Orthorhombic BaSnZr2O6 from first principles

This crystal was derived from BaPbHf2O6 (Imm2; itself a constructed crystal) by replacing Hf by Zr, then replacing Pb by Sn.

The geometry is from r2SCAN (our DFT code, 500 eV cutoff) under symmetry constraints. Single-point runs followed with the hybrid HSE06 (VASP). Values from PBEsol (our DFT code) and the machine-learned potential SevenNet-l3i5+D3(BJ) follow a separate relaxation.

Computing times, on virtual CPUs of a shared AMD EPYC server
Method | k-points | One run
r2SCAN (our DFT code) | 5×5×5 | 55 s on 1 CPU
PBEsol (our DFT code) | 5×5×5 | 36 s on 1 CPU
rSCAN (VASP) | 5×5×5 | not given
HSE12 (VASP) | 3×3×3 | not given
HSE06 (VASP) | 3×3×3 | not given
HSE06+BSE (VASP) | 5×5×5 | not given
SevenNet-l3i5+D3(BJ) | n/a | under 1 s on 1 CPU
One run is the wall time to compute the 10-atom cell from scratch, at fixed geometry with those k-points, plus any analysis of its bands, orbitals and charges, which differs between methods. The time of a method with +BSE in its name includes its semilocal bands and screening, but not the run whose gap it borrows.

The crystal is orthorhombic, Imm2 (No. 44), with a = 5.921 Å, b = 8.271 Å, c = 6.032 Å. Its sites are O 2a (0, 0, 0.439), 2b (0, 1/2, 0.466), 8e (0.241, 0.277, 0.224); Ba 2a (0, 0, 0.005); Zr 4d (0, 0.242, 0.503); Sn 2b (0, 1/2, 0.096). Zr has 6 O at 2.04 to 2.22 Å; Sn has 5 O at 2.23 to 2.46 Å.

At 0 K, r2SCAN finds it unstable, with imaginary vibration at the zone centre (down to 60i cm⁻¹).

Property | r2SCAN | HSE06 | PBEsol | SevenNet-l3i5+D3(BJ)
Band gap (eV) | 2.95 | 3.62 | 2.55 | n/a
Formation energy (eV/atom) | −3.112 | n/a | −2.942 | −2.883
Volume per atom (Å³) | 14.77 | n/a | 14.52 | 15.03
Harmonic-mean electron mass (m_e) | 0.662 | n/a | 0.623 | n/a
Harmonic-mean hole mass (m_e) | 1.03 | n/a | 1.01 | n/a
Mean electronic permittivity | 4.96 | n/a | 5.51 | n/a
Highest TO phonon at Γ (cm⁻¹) | 789 | n/a | 782 | 775

In r2SCAN the gap is indirect; the valence edge is mainly O p and Sn s; the conduction edge is mainly Zr d. HLE16 in the program VASP disagrees on the harmonic-mean hole mass, giving 1.54 m_e. Excitons were added by the Bethe-Salpeter equation (HSE06+BSE, in VASP), on PBEsol bands moved rigidly to the gap of HSE06. The equation's k-mesh and limited bands can put its refractive index 5% off, or 10% near the absorption edge. HSE06's gap is often 1 to 3 eV too narrow in a wide-gap crystal, and about 1 eV in a thin film, which puts the excitons too low by as much, and an index up to 15% too high. In HSE06+BSE, the mean refractive index at 589 nm is 2.45.